Relaxed structures: P4/mmm TiAlN2(001) [rock salt (100)] on Pm-3m CuAu3(100)

2 cells of TiAlN2(001) on 1 of CuAu3(100), with [1-10] along [010]; the film is strained by −3.3% and −3.3% in the plane and +3.0% along its normal. The learned potential PET-MAD placed the film on the substrate, for up to three pairs of terminations. DFT then relaxed up to 6 Å on each side of the interface, with the rest of the substrate held and the rest of the film rigid, and the same atoms of each slab alone.

The interface (6 Al, 9 Au, 3 Cu, 12 N and 6 Ti atoms), relaxed in r2SCAN+rVV10:
36
Lattice="3.9988 0 0 0 3.9988 0 0 0 38.4" pbc="T T F"
Au 0.001 1.996 7.691
Au 2 3.995 7.69
Cu 0 0.001 9.63
Au 1.999 1.998 9.671
Au 0.001 1.999 11.661
Au 2 3.998 11.66
Au 2.001 1.999 13.639
Cu 0.002 0 13.667
Au 2.002 0 15.625
Au 0.003 2 15.625
Cu 0.004 0 17.593
Au 2.003 2 17.609
Ti 2.003 0 19.692
Ti 0.004 2 19.69
N 0.004 0 19.967
N 2.003 2 20.164
Al 0.004 0 21.996
N 2.004 0 22.14
N 0.004 2 22.14
Al 2.004 1.999 22.063
N 0.004 0 24.319
Ti 2.004 0 24.264
Ti 0.004 1.999 24.264
N 2.004 1.999 24.312
Al 0.004 0 26.438
N 2.004 0 26.438
N 0.004 2 26.438
Al 2.004 2 26.438
Ti 0.005 1.998 28.578
N 2.005 1.998 28.578
N 0.005 3.998 28.578
Ti 2.005 3.997 28.578
Al 0.004 0.002 30.711
Al 2.003 2.001 30.711
N 2.001 0 30.795
N 0.001 1.999 30.795

The strained slab of P4/mmm TiAlN2(001) [rock salt (100)] alone (6 Al, 12 N and 6 Ti atoms), relaxed in r2SCAN+rVV10:
24
Lattice="3.9988 0 0 0 3.9988 0 0 0 24" pbc="T T F"
N 0.008 0.001 6.574
Ti 2.008 0.001 6.613
Ti 0.008 2.001 6.613
N 2.008 2.001 6.574
Al 0.007 0.001 8.699
N 2.007 0.001 8.711
N 0.007 2.001 8.711
Al 2.007 2.001 8.699
N 0.007 0.001 10.871
Ti 2.007 0.001 10.87
Ti 0.007 2 10.87
N 2.007 2 10.871
Al 0.006 0.001 13.026
N 2.006 0.001 13.026
N 0.006 2 13.026
Al 2.006 2 13.026
Ti 0.007 1.998 15.166
N 2.007 1.999 15.166
N 0.008 3.998 15.166
Ti 2.007 3.998 15.166
Al 0.006 0.002 17.299
Al 2.006 2.002 17.299
N 2.003 0 17.384
N 0.004 2 17.384

The interface (6 Al, 9 Au, 3 Cu, 12 N and 6 Ti atoms), relaxed in r2SCAN+rVV10:
36
Lattice="3.9988 0 0 0 3.9988 0 0 0 38.4" pbc="T T F"
Au 2.002 1.996 7.505
Cu 0.001 0.002 7.734
Au 1.999 0.001 9.564
Au 3.997 2 9.562
Cu 3.994 0.002 11.563
Au 2 2 11.582
Au 2 0.001 13.552
Au 0.001 2 13.552
Cu 0.003 0.001 15.529
Au 2.002 2 15.516
Au 2.005 0 17.508
Au 0.004 1.999 17.508
Ti 1.996 2.002 19.64
Ti 3.995 0.002 20.053
N 1.995 0.002 20.248
N 3.995 2.002 20.248
Al 1.995 0.002 22.199
Al 3.995 2.002 22.199
N 3.995 0.002 22.307
N 1.995 2.002 22.363
Ti 3.995 0.002 24.44
Ti 1.995 2.002 24.438
N 1.995 0.002 24.507
N 3.995 2.002 24.507
Al 1.995 0.002 26.625
N 3.995 0.002 26.625
N 1.995 2.002 26.625
Al 3.995 2.002 26.625
N 1.996 0.001 28.764
Ti 3.996 0.001 28.765
Ti 1.996 2 28.765
N 3.996 2 28.764
Al 1.995 0.004 30.898
Al 3.994 2.004 30.898
N 3.992 0.002 30.982
N 1.992 2.001 30.982

The interface (6 Al, 9 Au, 3 Cu, 12 N and 6 Ti atoms), relaxed in r2SCAN+rVV10:
36
Lattice="3.9988 0 0 0 3.9988 0 0 0 38.4" pbc="T T F"
Au 2.002 1.996 7.345
Cu 0.001 0.002 7.575
Au 1.999 0.001 9.405
Au 3.997 2 9.403
Cu 3.994 0.002 11.404
Au 2 2 11.423
Au 1.994 0.008 13.403
Au 3.994 2.007 13.403
Cu 3.99 0.015 15.34
Au 1.988 2.017 15.372
Au 1.974 0.031 17.413
Au 3.978 2.036 17.413
Al 1.888 0.152 19.97
Al 3.888 2.151 19.97
N 3.89 0.148 20.337
N 1.892 2.147 20.337
Ti 3.887 0.154 22.368
Ti 1.887 2.153 22.367
N 1.887 0.154 22.546
N 3.887 2.153 22.546
Al 1.887 0.155 24.587
Al 3.886 2.154 24.587
N 3.886 0.154 24.663
N 1.887 2.154 24.662
N 1.887 0.155 26.801
Ti 3.886 0.155 26.801
Ti 1.887 2.154 26.801
N 3.886 2.154 26.801
Al 1.887 0.156 28.925
N 3.885 0.155 28.929
N 1.886 2.155 28.929
Al 3.886 2.155 28.925
Ti 3.885 0.154 30.977
Ti 1.885 2.154 30.977
N 1.886 0.155 31.075
N 3.885 2.154 31.075

The strained slab of P4/mmm TiAlN2(001) [rock salt (100)] alone (6 Al, 12 N and 6 Ti atoms), relaxed in r2SCAN+rVV10:
24
Lattice="3.9988 0 0 0 3.9988 0 0 0 24" pbc="T T F"
N 3.877 0.168 6.562
N 1.877 2.168 6.562
Al 1.877 0.168 6.66
Al 3.877 2.168 6.66
N 1.878 0.168 8.782
Ti 3.877 0.168 8.777
Ti 1.878 2.168 8.777
N 3.877 2.168 8.782
Al 1.878 0.169 10.92
Al 3.877 2.168 10.92
N 3.877 0.168 10.957
N 1.878 2.168 10.957
N 1.878 0.169 13.105
Ti 3.877 0.169 13.105
Ti 1.878 2.168 13.105
N 3.877 2.168 13.105
Al 1.878 0.169 15.229
N 3.876 0.169 15.233
N 1.877 2.168 15.233
Al 3.877 2.169 15.229
Ti 3.876 0.168 17.281
Ti 1.876 2.167 17.281
N 1.877 0.168 17.379
N 3.876 2.168 17.379
